Relaxed surfaces of ZnPdRuTe (P-4m2)

Miller indices refer to the conventional cell with roughly a = 4.0 Å, c = 9.6 Å. A slab's termination, or an adsorbate's site, needn't be the most stable one. Unless it was free, the lattice is the bulk crystal's, which may come from another functional.

A (001) slab (4 Pd, 4 Ru, 4 Te and 4 Zn atoms), relaxed in r2SCAN:
16
Lattice="4.0577 0 0 0 4.0577 0 0 0 30.6274" pbc="T T F"
Te 2.029 0 7.212
Ru 2.029 2.029 8.832
Pd 0 0 8.856
Zn 0 2.029 10.41
Zn 2.029 0 10.622
Pd 0 0 12.173
Ru 2.029 2.029 12.202
Te 0 2.029 13.818
Te 2.029 0 16.81
Ru 2.029 2.029 18.426
Pd 0 0 18.454
Zn 0 2.029 20.005
Zn 2.029 0 20.218
Pd 0 0 21.772
Ru 2.029 2.029 21.795
Te 0 2.029 23.415
